Relaxed structures from a DFT study of these cases:
- Ga in place of one Mo atom in the top plane of the Mo(100) surface
- Ga in place of one Mo atom 1.4 Å below the Mo(100) surface
- Ga in place of one Mo atom 3.0 Å below the Mo(100) surface
- Ga in place of one Mo atom 4.6 Å below the Mo(100) surface

They can include metastable forms, forms that only their symmetry keeps from distorting, and reference structures, such as a clean host or a free molecule. Many lattices were held, and may come from another functional. Learned potentials proposed many of the starting structures, and made any amorphous part.

A slab (1 Ga and 55 Mo atoms), relaxed in rev-vdW-DF2 with the first 16 atoms held:
56
Lattice="8.9059 0 0 0 8.9059 0 0 0 22.9" pbc="T T F"
Mo 2.227 0 5.5
Mo 6.679 0 5.5
Mo 0 2.227 5.5
Mo 4.453 2.227 5.5
Mo 2.227 4.453 5.5
Mo 6.679 4.453 5.5
Mo 0 6.679 5.5
Mo 4.453 6.679 5.5
Mo 0 0 7.074
Mo 4.453 0 7.074
Mo 2.227 2.227 7.074
Mo 6.679 2.227 7.074
Mo 0 4.453 7.074
Mo 4.453 4.453 7.074
Mo 2.227 6.679 7.074
Mo 6.679 6.679 7.074
Mo 2.226 0 8.617
Mo 6.68 0 8.617
Mo 0 2.226 8.617
Mo 4.453 2.226 8.623
Mo 2.226 4.453 8.617
Mo 6.68 4.453 8.617
Mo 0 6.679 8.623
Mo 4.453 6.679 8.639
Mo 2.229 2.226 10.217
Mo 6.677 2.226 10.218
Mo 0 4.456 10.217
Mo 4.453 4.461 10.217
Mo 2.234 6.679 10.217
Mo 6.672 6.679 10.217
Mo 0 8.903 10.218
Mo 4.453 8.898 10.217
Mo 2.225 0.002 11.758
Mo 6.681 0.002 11.758
Mo 0 2.226 11.76
Mo 4.453 2.226 11.757
Mo 2.225 4.451 11.759
Mo 6.681 4.451 11.759
Mo 0 6.68 11.757
Mo 4.453 6.679 11.815
Mo 0 0.005 13.401
Mo 4.453 0.024 13.366
Mo 2.222 2.226 13.399
Mo 6.684 2.226 13.4
Mo 0 4.448 13.399
Mo 4.453 4.429 13.367
Mo 2.202 6.68 13.367
Mo 6.703 6.68 13.366
Mo 0.001 2.228 14.758
Mo 4.453 2.228 14.756
Mo 2.242 4.468 14.757
Mo 6.663 4.469 14.757
Mo 0.001 6.68 14.756
Mo 2.243 8.889 14.757
Mo 6.661 8.887 14.757
Ga 4.454 6.68 14.94

A slab (1 Ga and 55 Mo atoms), relaxed in rev-vdW-DF2 with the first 16 atoms held:
56
Lattice="8.9059 0 0 0 8.9059 0 0 0 22.9" pbc="T T F"
Mo 2.227 0 5.5
Mo 6.679 0 5.5
Mo 0 2.227 5.5
Mo 4.453 2.227 5.5
Mo 2.227 4.453 5.5
Mo 6.679 4.453 5.5
Mo 0 6.679 5.5
Mo 4.453 6.679 5.5
Mo 0 0 7.074
Mo 4.453 0 7.074
Mo 2.227 2.227 7.074
Mo 6.679 2.227 7.074
Mo 0 4.453 7.074
Mo 4.453 4.453 7.074
Mo 2.227 6.679 7.074
Mo 6.679 6.679 7.074
Mo 2.227 0.005 8.61
Mo 6.681 0.002 8.626
Mo 0.003 2.228 8.621
Mo 4.447 2.226 8.61
Mo 2.225 4.45 8.621
Mo 6.68 4.451 8.631
Mo 0.002 6.679 8.631
Mo 4.451 6.678 8.626
Mo 0.001 0.002 10.21
Mo 6.673 2.227 10.211
Mo 4.451 4.452 10.209
Mo 8.904 4.455 10.204
Mo 2.226 6.686 10.211
Mo 6.684 6.675 10.203
Mo 4.461 8.898 10.206
Mo 2.224 2.229 10.255
Mo 4.456 2.21 11.73
Mo 2.244 8.903 11.73
Mo 8.878 2.22 11.763
Mo 2.233 4.481 11.762
Mo 6.683 4.46 11.796
Mo 4.458 6.668 11.776
Mo 8.898 6.676 11.796
Mo 6.691 8.9 11.776
Mo 0.088 0.03 13.38
Mo 6.629 2.218 13.36
Ga 2.161 2.291 13.442
Mo 0.047 4.408 13.362
Mo 4.423 4.365 13.379
Mo 2.235 6.73 13.359
Mo 6.66 6.698 13.356
Mo 4.455 8.905 13.358
Mo 6.928 0.065 14.808
Mo 4.523 2.089 14.77
Mo 8.595 2.19 14.849
Mo 6.869 4.622 14.83
Mo 2.264 4.762 14.848
Mo 4.385 6.432 14.808
Mo 8.731 6.496 14.83
Mo 2.369 8.834 14.771

A slab (1 Ga and 55 Mo atoms), relaxed in rev-vdW-DF2 with the first 16 atoms held:
56
Lattice="8.9059 0 0 0 8.9059 0 0 0 22.9" pbc="T T F"
Mo 2.227 0 5.5
Mo 6.679 0 5.5
Mo 0 2.227 5.5
Mo 4.453 2.227 5.5
Mo 2.227 4.453 5.5
Mo 6.679 4.453 5.5
Mo 0 6.679 5.5
Mo 4.453 6.679 5.5
Mo 0 0 7.074
Mo 4.453 0 7.074
Mo 2.227 2.227 7.074
Mo 6.679 2.227 7.074
Mo 0 4.453 7.074
Mo 4.453 4.453 7.074
Mo 2.227 6.679 7.074
Mo 6.679 6.679 7.074
Mo 2.228 0 8.627
Mo 6.683 0 8.631
Mo 4.452 2.227 8.624
Mo 8.905 2.225 8.618
Mo 2.228 4.453 8.638
Mo 4.452 6.679 8.624
Mo 8.905 6.68 8.618
Mo 6.681 4.453 8.663
Mo 0.01 0 10.214
Mo 4.445 0 10.21
Mo 2.229 2.22 10.211
Mo 6.679 2.199 10.194
Mo 0.029 4.453 10.197
Mo 4.429 4.453 10.191
Mo 2.229 6.686 10.211
Mo 6.679 6.707 10.194
Ga 6.692 4.453 11.739
Mo 2.222 0 11.782
Mo 6.692 0 11.759
Mo 4.464 2.233 11.774
Mo 8.89 2.241 11.753
Mo 2.23 4.453 11.779
Mo 4.464 6.673 11.773
Mo 8.89 6.664 11.753
Mo 4.487 0 13.365
Mo 8.905 0 13.393
Mo 2.197 2.23 13.368
Mo 6.688 2.202 13.381
Mo 0.02 4.453 13.392
Mo 4.461 4.453 13.362
Mo 2.197 6.676 13.369
Mo 6.687 6.703 13.381
Mo 6.756 4.453 14.695
Mo 2.464 0.001 14.822
Mo 6.761 0 14.793
Mo 4.22 2.204 14.813
Mo 8.836 2.21 14.764
Mo 2.46 4.453 14.833
Mo 4.221 6.702 14.813
Mo 8.835 6.695 14.765

A slab (1 Ga and 55 Mo atoms), relaxed in rev-vdW-DF2 with the first 16 atoms held:
56
Lattice="8.9059 0 0 0 8.9059 0 0 0 22.9" pbc="T T F"
Mo 2.227 0 5.5
Mo 6.679 0 5.5
Mo 0 2.227 5.5
Mo 4.453 2.227 5.5
Mo 2.227 4.453 5.5
Mo 6.679 4.453 5.5
Mo 0 6.679 5.5
Mo 4.453 6.679 5.5
Mo 0 0 7.074
Mo 4.453 0 7.074
Mo 2.227 2.227 7.074
Mo 6.679 2.227 7.074
Mo 0 4.453 7.074
Mo 4.453 4.453 7.074
Mo 2.227 6.679 7.074
Mo 6.679 6.679 7.074
Mo 2.249 0 8.608
Mo 6.659 0 8.609
Mo 4.452 2.233 8.626
Mo 8.903 2.247 8.607
Mo 2.234 4.453 8.626
Mo 6.677 4.453 8.625
Mo 4.452 6.673 8.626
Mo 8.903 6.658 8.607
Ga 0.005 0 10.21
Mo 4.458 0 10.207
Mo 2.205 2.207 10.203
Mo 6.694 2.21 10.205
Mo 4.453 4.453 10.211
Mo 8.904 4.453 10.212
Mo 2.205 6.699 10.202
Mo 6.694 6.696 10.205
Mo 2.269 0 11.787
Mo 6.671 0 11.797
Mo 4.449 2.233 11.77
Mo 8.901 2.262 11.791
Mo 2.239 4.453 11.763
Mo 6.674 4.453 11.776
Mo 8.901 6.643 11.79
Mo 4.45 6.673 11.77
Mo 0.026 0 13.302
Mo 4.47 0 13.358
Mo 2.207 2.231 13.365
Mo 6.646 2.234 13.367
Mo 0.036 4.453 13.373
Mo 4.464 4.453 13.374
Mo 2.208 6.677 13.365
Mo 6.646 6.672 13.366
Mo 2.423 0.003 14.804
Mo 4.245 2.197 14.798
Mo 8.673 2.187 14.809
Mo 2.416 4.455 14.791
Mo 6.912 4.452 14.807
Mo 4.245 6.71 14.797
Mo 8.673 6.715 14.808
Mo 6.963 8.905 14.811
